Relaxed point defects in La4PV3O16 (P1)

Each is one defect in a periodic cell, named by the atoms that it adds and removes. Nearby atoms may have rearranged, and its site needn't be the most stable one. Unless it was free, the lattice is the bulk crystal's, which may come from another functional.

One interstitial H atom (HLa12O48P3V9, charge +1), loosely relaxed in r2SCAN:
73
Lattice="-1.6968 -7.2669 6.4776 6.9935 -7.2275 0.0133 5.3528 7.2426 6.4344" pbc="T T T"
V 5.404 -4.725 0.727
O 3.941 -5.215 1.458
O 6.302 -4.294 2.1
V 4.25 -1.211 2.473
La 0.881 -2.479 2.619
O 1.051 0.081 2.899
O 1.762 -4.874 3.236
O 3.444 -2.535 3.222
O 8.798 -4.831 3.314
O 4.294 -7.255 3.715
O 4.328 -0.004 3.705
La 4.453 -4.805 3.902
La 4.494 2.437 3.853
P 1.087 -6.062 3.969
P 8.1 -6.039 3.988
O 5.946 -10.081 4.376
O 5.98 -2.809 4.395
O -0.289 -5.708 4.554
O 6.721 -5.69 4.574
O 6.761 1.551 4.574
O 1.366 -2.051 4.996
O 8.528 -2.278 5.069
O 1.938 -6.431 5.207
O 1.931 0.777 5.218
O 8.973 0.776 5.212
H 9.253 -3.039 5.397
V 6.872 -9.677 5.745
La 3.495 -8.321 5.797
V 6.884 -2.458 5.774
La 3.5 -1.095 5.763
La 10.659 -0.938 5.819
O 10.415 -3.559 5.89
O 3.604 -10.786 5.987
O 3.633 -3.572 5.965
O 4.567 1.218 6.337
O 4.571 -13.255 6.381
O 4.561 -6.065 6.375
O 6.167 -1.115 6.521
O 6.14 6.159 6.514
O 6.083 -8.379 6.55
O 6.883 -3.682 6.949
O 6.981 3.611 6.95
O 6.944 -10.903 6.962
La 7.054 -6.17 7.119
La 0.104 -6.123 7.114
La 7.116 1.162 7.119
V 3.663 2.45 7.132
V 3.718 -4.787 7.18
O 8.707 -0.724 7.531
O 1.643 -8.025 7.577
O 8.629 -8.024 7.575
O 2.251 -5.259 7.926
O 9.24 -5.3 7.919
O 4.053 -8.837 8.23
O 4.069 -1.584 8.185
O 11.096 -1.544 8.198
O 4.573 2.955 8.462
O 4.615 -4.349 8.555
V 2.569 -1.237 8.923
V 9.58 -1.211 8.913
La 6.225 -9.759 9.042
La 6.189 -2.506 9.108
O 6.351 -7.233 9.418
O 6.379 0.045 9.354
O 1.771 -2.582 9.631
O 8.756 -2.557 9.604
O 7.122 -4.904 9.739
O 9.65 -7.247 10.162
La 9.785 -4.782 10.343
P 6.432 -6.089 10.457
O 4.26 -2.851 10.875
O 6.702 -2.055 11.451
V 5.222 -2.434 12.214

One interstitial H atom (HLa12O48P3V9, charge -1), loosely relaxed in r2SCAN:
73
Lattice="-1.6968 -7.2669 6.4776 6.9935 -7.2275 0.0133 5.3528 7.2426 6.4344" pbc="T T T"
V 5.393 -4.802 0.708
O 3.919 -5.204 1.467
O 6.362 -4.397 2.047
V 4.269 -1.22 2.455
La 0.886 -2.518 2.623
O 1.107 0.021 2.892
O 8.843 -4.888 3.216
O 3.399 -2.534 3.156
O 1.766 -4.861 3.306
O 4.373 -7.203 3.696
O 4.38 -0.012 3.682
La 4.589 -4.69 3.937
La 4.469 2.448 3.867
P 1.082 -6.056 4.001
P 8.186 -6.078 3.957
O 5.932 -2.67 4.203
O 5.971 -10.076 4.392
O 6.814 -5.739 4.546
O -0.299 -5.711 4.59
O 6.728 1.581 4.568
O 8.323 -2.252 5.026
O 1.374 -2 4.992
O 1.902 -6.478 5.236
O 8.875 0.692 5.229
O 2.068 0.808 5.167
La 3.507 -8.347 5.749
La 10.445 -1.174 5.745
V 6.882 -9.62 5.765
V 6.812 -2.651 5.802
La 3.546 -1.119 5.765
H 5.886 -4.054 5.867
O 3.473 -3.576 5.946
O 3.657 3.595 5.95
O 3.622 -10.847 5.972
O 4.497 -6.081 6.322
O 4.486 -13.36 6.358
O 4.626 1.106 6.406
O 6.089 -8.294 6.496
O 6.145 6.119 6.527
O 6.07 -1.307 6.589
O 6.957 3.559 6.933
O 6.953 -10.858 6.97
La 0.071 -6.107 7.134
La 7.041 -5.961 7.132
V 3.708 -4.786 7.141
La 7.103 1.099 7.114
V 3.755 2.39 7.176
O 7.358 -3.539 7.27
O 1.66 -7.969 7.589
O 8.589 -7.968 7.578
O 8.666 -0.728 7.585
O 2.268 -5.242 7.949
O 9.3 -5.327 7.951
O 4.033 -8.871 8.124
O 4.007 -1.596 8.217
O 11.071 -1.605 8.172
O 4.711 -4.362 8.455
O 4.643 2.876 8.535
V 2.508 -1.208 8.925
V 9.604 -1.187 8.936
La 6.137 -9.729 9.13
La 6.234 -2.474 9.071
O 6.304 -7.16 9.366
O 6.362 0.07 9.366
O 1.715 -2.536 9.694
O 7.154 -4.892 9.833
O 8.79 -2.47 9.755
O 9.588 -7.254 10.195
La 9.803 -4.796 10.359
P 6.399 -6.082 10.466
O 4.258 -2.866 10.836
O 6.689 -2.075 11.483
V 5.194 -2.466 12.207

One interstitial H atom (HLa12O48P3V9, atomic moments summing to 0.9 μB), loosely relaxed in r2SCAN:
73
Lattice="-1.6968 -7.2669 6.4776 6.9935 -7.2275 0.0133 5.3528 7.2426 6.4344" pbc="T T T"
V 5.388 -4.755 0.709
O 3.926 -5.227 1.449
O 6.308 -4.33 2.07
V 4.258 -1.212 2.461
La 0.901 -2.492 2.622
O 1.022 0.07 2.922
O 3.426 -2.546 3.165
O 1.782 -4.854 3.302
O 8.809 -4.851 3.262
O 4.319 -7.228 3.702
O 4.333 -0.004 3.691
La 4.496 -4.746 3.88
La 4.489 2.443 3.852
P 1.094 -6.053 3.997
P 8.113 -6.032 3.989
O 5.968 -2.724 4.268
O 5.971 -10.07 4.373
O -0.286 -5.698 4.577
O 6.75 -5.64 4.587
O 6.747 1.546 4.566
O 8.531 -2.32 5.023
O 1.398 -2.049 5.004
O 1.922 -6.456 5.238
O 8.924 0.714 5.229
O 1.969 0.812 5.207
H 9.143 -3.088 5.284
V 6.892 -9.652 5.747
La 3.495 -8.333 5.77
V 6.817 -2.473 5.775
La 3.548 -1.078 5.797
La 10.624 -1.002 5.803
O 3.512 3.655 5.899
O 3.602 -10.811 5.972
O 3.681 -3.549 5.968
O 4.577 1.205 6.34
O 4.542 -13.292 6.366
O 4.554 -6.056 6.359
O 6.105 -8.339 6.52
O 6.148 6.147 6.517
O 6.056 -1.125 6.632
O 6.97 3.586 6.935
O 6.938 -10.888 6.957
La 0.076 -6.11 7.132
La 7.069 -6.093 7.14
O 6.95 -3.681 7.078
La 7.085 1.09 7.106
V 3.712 2.454 7.147
V 3.727 -4.781 7.173
O 8.692 -0.76 7.545
O 1.636 -7.994 7.591
O 8.642 -7.98 7.566
O 9.275 -5.27 7.93
O 2.246 -5.231 7.905
O 4.04 -8.829 8.16
O 4.038 -1.601 8.233
O 11.097 -1.564 8.194
O 4.625 2.93 8.487
O 4.617 -4.38 8.564
V 2.538 -1.222 8.93
V 9.594 -1.205 8.922
La 6.171 -9.746 9.047
La 6.205 -2.497 9.061
O 6.334 -7.227 9.405
O 6.379 0.069 9.37
O 1.744 -2.576 9.624
O 8.781 -2.527 9.668
O 7.146 -4.924 9.781
O 9.618 -7.24 10.181
La 9.809 -4.779 10.35
P 6.421 -6.105 10.465
O 4.244 -2.858 10.868
O 6.7 -2.067 11.458
V 5.214 -2.45 12.206
